Relaxed surfaces of Sr5Pt2Sb4CuAgCl2 (P3m1)

Miller indices refer to the conventional cell with roughly a = 4.6 Å, c = 22.9 Å. A slab's termination, or an adsorbate's site, needn't be the most stable one. Unless it was free, the lattice is the bulk crystal's, which may come from another functional.

A (0001) slab (2 Ag, 4 Cl, 2 Cu, 4 Pt, 8 Sb and 10 Sr atoms), relaxed in r2SCAN+rVV10 with the first 18 atoms held:
30
Lattice="4.5093 0 0 0 7.8104 0 0 0 39.2835" pbc="T T F"
Sr 0 0 14.022
Sr 2.255 3.905 14.022
Sb 2.255 1.302 16.229
Sb 0 5.207 16.229
Pt 0 2.603 16.505
Pt 2.255 6.509 16.505
Sr 0 0 18.374
Sr 2.255 3.905 18.374
Cl 2.255 1.302 20.328
Cl 0 5.207 20.328
Sr 0 2.603 22.261
Sr 2.255 6.509 22.261
Sb 0 0 24.085
Sb 2.255 3.905 24.085
Cu 2.255 1.302 24.76
Cu 0 5.207 24.76
Ag 0 0 26.85
Ag 2.255 3.905 26.85
Cl 2.255 1.352 7.989
Sr 0 0.204 9.672
Sr 2.255 3.71 9.748
Sb 0 5.236 11.602
Pt 2.255 6.523 11.555
Pt 0 2.617 11.679
Sb 2.255 1.288 11.962
Sb 0 5.22 27.342
Sb 2.255 1.272 27.72
Sr 0 2.799 29.408
Sr 2.255 6.313 29.467
Cl 0 5.188 31.169

A (01-15) slab (4 Ag, 8 Cl, 4 Cu, 8 Pt, 16 Sb and 20 Sr atoms), relaxed in r2SCAN+rVV10 with the first 24 atoms held:
60
Lattice="4.5093 0 0 -2.2547 30.8494 0 0 0 26.8737" pbc="T T F"
Sr 2.255 2.515 11.288
Cl 0 25.174 11.258
Sr 0 8.357 11.556
Sr 2.255 22.653 11.638
Sb 2.255 30.832 11.676
Sb 2.255 5.872 11.906
Ag 0 19.862 12.238
Cl 0 11.517 12.335
Cu 2.255 17.42 12.553
Sr 0 14.662 13.127
Pt 2.255 7.733 13.747
Sb 0 22.015 13.841
Pt 0 1.42 13.864
Sb 0 17.721 13.988
Sr 0 29.992 14.045
Sr 0 4.987 14.311
Cl 2.255 27.646 14.281
Sr 2.255 10.828 14.579
Sb 2.255 2.455 14.7
Sr 0 25.125 14.661
Sb 0 8.344 14.929
Ag 2.255 22.334 15.262
Cl 2.255 13.989 15.358
Cu 0 19.892 15.577
Sb 0 15.552 6.743
Sb 0 12.861 7.629
Pt 2.255 27.435 8.035
Ag 2.255 14.937 8.181
Sr 0 25.218 8.226
Pt 2.255 2.53 8.252
Sr 0 0.245 8.383
Sb 0 28.537 8.422
Sb 0 3.65 8.512
Sr 2.255 6 8.655
Cl 2.255 23.463 8.775
Cl 2.255 9.131 9.605
Cu 0 14.397 9.702
Sr 0 17.46 9.759
Sr 2.255 12.074 10.02
Pt 0 5.156 10.676
Sb 2.255 19.575 10.708
Pt 0 29.757 10.751
Sb 2.255 15.189 11.023
Sr 2.255 27.538 10.957
Sr 2.255 16.951 16.076
Pt 2.255 4.073 16.807
Pt 0 10.225 16.775
Sr 0 1.78 17.027
Sb 2.255 20.01 17.012
Sb 2.255 24.592 17.113
Cl 0 29.954 17.172
Sr 2.255 7.481 17.266
Sr 2.255 27.892 17.342
Sr 0 13.134 17.506
Sb 0 4.962 17.785
Cu 2.255 22.274 17.94
Ag 0 25.764 17.892
Sb 2.255 10.794 18.059
Cl 0 16.156 18.097
Sr 0 19.082 18.932

A (10-15) slab (4 Ag, 8 Cl, 4 Cu, 8 Pt, 16 Sb and 20 Sr atoms), relaxed in r2SCAN+rVV10 with the first 22 atoms held:
60
Lattice="4.5093 0 0 2.2547 30.8494 0 0 0 27.1039" pbc="T T F"
Sr 4.509 26.561 11.461
Sr 4.509 10.217 11.55
Sb 2.255 28.797 11.607
Sb 4.509 18.595 11.674
Sb 2.255 12.706 11.903
Cl 4.509 7.048 12.322
Sb 2.255 1.417 12.762
Sr 4.509 3.703 12.95
Ag 4.509 0.088 13.357
Pt 2.255 10.847 13.747
Pt 4.509 17.161 13.864
Sr 2.255 19.432 14.039
Cu 2.255 27.671 14.05
Sr 4.509 13.59 14.308
Cl 4.509 21.768 14.268
Sr 2.255 24.089 14.484
Sr 2.255 7.746 14.574
Sb 4.509 26.325 14.631
Sb 2.255 16.123 14.697
Sb 4.509 10.234 14.927
Cl 2.255 4.576 15.346
Sb 2.255 29.794 15.786
Pt 4.509 22.136 8.112
Pt 2.255 16.084 8.207
Sr 2.255 24.225 8.228
Cl 4.509 26.426 8.342
Sr 4.509 18.375 8.392
Sb 2.255 20.971 8.431
Sb 4.509 14.977 8.496
Sr 2.255 28.999 8.484
Sr 2.255 12.658 8.65
Sb 2.255 0.371 8.67
Cu 4.509 1.596 9.102
Sb 4.509 4.146 9.592
Cl 2.255 9.24 9.647
Sr 2.255 6.302 10.101
Ag 2.255 2.713 10.282
Pt 4.509 13.443 10.663
Pt 2.255 19.678 10.728
Sr 4.509 21.872 11.027
Cu 4.509 30.105 11.093
Sr 2.255 16.036 11.236
Cl 2.255 24.196 11.274
Sr 2.255 1.321 16.025
Ag 4.509 28.346 16.642
Pt 4.509 8.383 16.784
Pt 2.255 14.541 16.816
Sr 4.509 16.899 17.019
Cu 4.509 25.2 17.071
Cl 2.255 19.49 17.156
Sr 2.255 11.134 17.26
Sr 4.509 21.723 17.343
Sr 4.509 5.437 17.42
Sb 2.255 23.845 17.686
Cl 4.509 2.53 17.752
Sb 4.509 13.677 17.782
Ag 2.255 26.617 17.772
Sb 2.255 7.818 18.047
Sr 2.255 29.657 18.979
Sb 4.509 27.314 19.264

A (10-16) slab (4 Ag, 8 Cl, 4 Cu, 8 Pt, 16 Sb and 20 Sr atoms), relaxed in r2SCAN+rVV10 with the first 23 atoms held:
60
Lattice="4.5093 0 0 0 33.458 0 0 0 27.978" pbc="T T F"
Sr 0 1.895 11.836
Sb 0 16.841 11.911
Ag 0 31.716 11.915
Cl 2.255 22.502 11.994
Cu 0 28.4 12.31
Sr 0 24.794 12.418
Sb 2.255 27.007 12.767
Pt 2.255 8.938 13.275
Sr 2.255 5.774 13.819
Pt 0 15.215 13.963
Sr 0 11.619 14.082
Sb 0 30.358 14.23
Cl 2.255 2.548 14.301
Sr 2.255 17.461 14.343
Sb 0 8.221 14.395
Sr 2.255 32.618 14.624
Sb 2.255 14.106 14.699
Ag 2.255 28.981 14.703
Cl 0 19.767 14.781
Cu 2.255 25.666 15.098
Sr 2.255 22.059 15.206
Sb 0 24.272 15.554
Pt 0 6.203 16.063
Pt 2.255 14.655 8.244
Sr 2.255 11.15 8.39
Sb 0 13.51 8.443
Sr 0 16.914 8.623
Pt 0 20.68 8.678
Cl 2.255 8.278 8.888
Sb 2.255 19.494 8.896
Sr 2.255 22.747 8.965
Cl 0 24.925 9.299
Sr 2.255 27.418 9.655
Sb 0 29.621 9.961
Pt 0 11.844 10.496
Cu 2.255 30.758 10.551
Sr 0 8.533 10.921
Pt 2.255 18.01 11.074
Sr 2.255 14.351 11.253
Sb 2.255 33.225 11.295
Sr 0 20.164 11.559
Sb 2.255 11.012 11.671
Cl 0 4.82 11.958
Sr 0 3.192 16.322
Cl 0 0.289 16.411
Pt 2.255 12.337 16.666
Sr 2.255 8.899 16.809
Sr 0 14.658 17.083
Sb 2.255 27.457 17.107
Sb 2.255 5.527 17.267
Sr 0 29.691 17.326
Sb 0 11.379 17.541
Cl 2.255 17.167 17.459
Sr 0 19.361 17.823
Cu 0 22.849 17.859
Ag 0 25.918 17.85
Sb 2.255 21.424 18.33
Ag 2.255 24.113 18.842
Sr 2.255 27.005 20.306
Sb 0 24.672 20.367

A (10-16) slab (6 Ag, 12 Cl, 6 Cu, 12 Pt, 24 Sb and 30 Sr atoms), relaxed in r2SCAN+rVV10 with the first 23 atoms held:
90
Lattice="4.5093 0 0 0 33.458 0 0 0 33.5533" pbc="T T F"
Sr 2.255 32.618 14.624
Sb 2.255 14.106 14.699
Ag 2.255 28.981 14.703
Cl 0 19.767 14.781
Cu 2.255 25.666 15.098
Sr 2.255 22.059 15.206
Sb 0 24.272 15.554
Pt 0 6.203 16.063
Sr 0 3.039 16.606
Pt 2.255 12.48 16.75
Sr 2.255 8.884 16.87
Sb 2.255 27.623 17.018
Sr 0 14.726 17.13
Cl 0 33.271 17.088
Sb 2.255 5.486 17.183
Sr 0 29.883 17.412
Sb 0 11.371 17.486
Ag 0 26.246 17.49
Cl 2.255 17.032 17.569
Cu 0 22.931 17.885
Sr 0 19.324 17.994
Sb 2.255 21.537 18.342
Pt 2.255 3.468 18.851
Pt 2.255 14.704 8.215
Sr 2.255 11.206 8.383
Sb 0 13.562 8.427
Sr 0 16.958 8.598
Pt 0 20.72 8.687
Cl 2.255 8.339 8.887
Sb 2.255 19.531 8.895
Sr 2.255 22.78 8.988
Cl 0 24.95 9.317
Sr 2.255 27.43 9.736
Sb 0 29.621 10.08
Pt 0 11.896 10.486
Cu 2.255 30.809 10.592
Sr 0 8.624 10.916
Pt 2.255 18.019 11.054
Sr 2.255 14.394 11.236
Sb 2.255 33.328 11.269
Sr 0 20.166 11.575
Sb 2.255 11.073 11.68
Ag 0 31.864 11.796
Sb 0 16.847 11.891
Cl 0 4.763 12.026
Cl 2.255 22.442 12.036
Sr 0 1.9 12.09
Sr 0 24.739 12.422
Cu 0 28.298 12.413
Sb 2.255 26.939 12.828
Pt 2.255 8.998 13.273
Sr 2.255 5.747 13.788
Pt 0 15.226 13.955
Sr 0 11.633 14.103
Sb 0 30.365 14.145
Sb 0 8.195 14.344
Sr 2.255 17.442 14.294
Cl 2.255 2.326 14.526
Sr 2.255 0.383 19.385
Pt 0 9.713 19.523
Cl 2.255 30.867 19.519
Sr 0 6.15 19.668
Sb 0 24.707 19.832
Sr 2.255 11.972 19.902
Sb 0 2.795 19.957
Sr 2.255 27.048 20.199
Sb 2.255 8.59 20.267
Cl 0 14.332 20.299
Cu 2.255 20.178 20.586
Ag 2.255 23.246 20.556
Sr 2.255 16.7 20.777
Sb 0 18.932 21.166
Pt 0 0.826 21.683
Cl 0 28.439 21.657
Sr 0 31.307 21.839
Pt 2.255 6.848 22.249
Sr 2.255 3.434 22.397
Sr 0 9.171 22.647
Sb 2.255 0.072 22.854
Sb 2.255 21.76 22.895
Cl 2.255 11.678 23.005
Sr 0 24.016 22.966
Sb 0 5.896 23.132
Sr 0 13.888 23.335
Cu 0 17.375 23.435
Ag 0 20.248 23.662
Sb 2.255 15.938 23.866
Ag 2.255 18.529 24.67
Sr 2.255 21.423 26.091
Sb 0 19.083 26.202

A (10-17) slab (5 Ag, 10 Cl, 5 Cu, 10 Pt, 20 Sb and 25 Sr atoms), relaxed in r2SCAN+rVV10 with the first 27 atoms held:
75
Lattice="4.5093 0 0 2.2547 36.3001 0 0 0 27.7297" pbc="T T F"
Sb 2.255 21.161 11.567
Pt 2.255 28.168 11.673
Sr 4.509 30.378 12.224
Sb 4.509 27.006 12.321
Cl 2.255 32.644 12.839
Sb 4.509 6.946 13.103
Pt 2.255 19.021 13.075
Sr 2.255 15.825 13.374
Sr 4.509 34.896 13.438
Ag 2.255 5.536 13.468
Cu 2.255 2.2 13.607
Cl 2.255 12.572 13.607
Sr 2.255 9.169 13.669
Sb 4.509 0.776 13.955
Sb 4.509 18.22 14.136
Sr 4.509 21.632 14.085
Pt 4.509 25.227 14.242
Sr 2.255 27.437 14.794
Sb 2.255 24.065 14.891
Cl 4.509 29.703 15.408
Pt 4.509 16.08 15.644
Sb 2.255 4.005 15.672
Sr 4.509 12.884 15.943
Ag 4.509 2.595 16.037
Sr 2.255 31.955 16.008
Cl 4.509 9.631 16.176
Cu 2.255 35.56 16.176
Sb 4.509 13.18 7.725
Cl 4.509 2.076 7.938
Sr 2.255 4.015 8.269
Sr 2.255 21.612 8.349
Pt 2.255 25.089 8.476
Ag 2.255 11.905 8.588
Sr 2.255 15.24 8.591
Sb 4.509 23.947 8.566
Cl 2.255 18.225 8.732
Sb 4.509 6.276 8.88
Sr 4.509 27.316 9.04
Pt 4.509 31.033 9.383
Cu 2.255 7.428 9.478
Sb 2.255 29.841 9.598
Sr 2.255 33.108 9.798
Cl 4.509 35.202 10.379
Sb 2.255 9.892 10.454
Pt 4.509 22.088 10.459
Ag 4.509 8.362 10.695
Sr 4.509 1.412 10.783
Sr 4.509 18.759 10.817
Sr 4.509 12.182 10.952
Cu 4.509 5.04 11.247
Cl 4.509 15.436 11.201
Sb 2.255 3.63 11.443
Sr 2.255 24.557 11.465
Sr 4.509 6.3 16.31
Sb 4.509 34.171 16.571
Ag 2.255 0.752 16.655
Sb 2.255 15.264 16.677
Sr 2.255 18.681 16.702
Pt 2.255 22.299 16.862
Sr 4.509 24.566 17.28
Sb 4.509 21.191 17.62
Cl 2.255 26.964 17.887
Cl 2.255 7.209 18.182
Pt 2.255 13.127 18.219
Sr 2.255 10.116 18.349
Sb 4.509 0.913 18.411
Cu 4.509 32.346 18.392
Sr 4.509 29.195 18.491
Sr 2.255 3.231 18.777
Sb 2.255 31.319 19.148
Sr 4.509 15.668 19.163
Pt 4.509 19.06 19.237
Sb 4.509 12.322 19.372
Sr 2.255 21.145 19.954
Sb 2.255 17.966 20.11

A (10-15) slab (4 Ag, 8 Cl, 4 Cu, 8 Pt, 16 Sb and 20 Sr atoms), relaxed in r2SCAN+rVV10 with the first 26 atoms held:
60
Lattice="4.5093 0 0 2.2547 30.8494 0 0 0 27.0532" pbc="T T F"
Ag 4.509 5.031 11.318
Pt 2.255 15.791 11.708
Pt 4.509 22.104 11.825
Cu 4.509 1.765 12.011
Sr 2.255 24.375 12
Cl 4.509 26.712 12.229
Sr 4.509 18.534 12.269
Sr 2.255 29.032 12.445
Sr 2.255 12.689 12.535
Sb 2.255 0.419 12.592
Sb 2.255 21.067 12.658
Sb 4.509 15.178 12.888
Cl 2.255 9.52 13.306
Sb 4.509 3.889 13.747
Sr 2.255 6.175 13.934
Ag 2.255 2.559 14.341
Pt 4.509 13.319 14.731
Pt 2.255 19.633 14.849
Sr 4.509 21.904 15.024
Cu 4.509 30.143 15.034
Sr 2.255 16.062 15.292
Cl 2.255 24.24 15.253
Sr 4.509 26.561 15.468
Sr 4.509 10.217 15.558
Sb 2.255 28.797 15.615
Sb 4.509 18.595 15.682
Sb 4.509 9.143 7.432
Sr 2.255 11.286 7.923
Ag 2.255 8.033 8.479
Pt 2.255 24.542 9.099
Pt 4.509 18.52 9.224
Sr 4.509 26.641 9.182
Cl 2.255 28.843 9.318
Sr 2.255 0.526 9.443
Sr 2.255 20.816 9.38
Sb 4.509 23.394 9.493
Sb 4.509 2.747 9.559
Sr 4.509 15.064 9.586
Sb 2.255 17.439 9.632
Cu 2.255 3.912 10.053
Cl 4.509 11.824 10.594
Sb 2.255 6.424 10.653
Sr 4.509 8.753 10.824
Ag 4.509 0.854 15.141
Sb 2.255 12.718 15.884
Cl 4.509 7.31 15.961
Sb 2.255 1.136 16.879
Sr 4.509 3.613 17.048
Cu 2.255 27.328 17.73
Pt 2.255 10.936 17.796
Pt 4.509 17.032 17.806
Sr 2.255 19.406 18.004
Cl 2.255 5.151 18.207
Sr 4.509 13.633 18.233
Cl 4.509 21.927 18.151
Sr 2.255 8.001 18.281
Sr 2.255 24.23 18.39
Sb 4.509 26.444 18.664
Sb 2.255 16.174 18.767
Sb 4.509 10.326 19.035
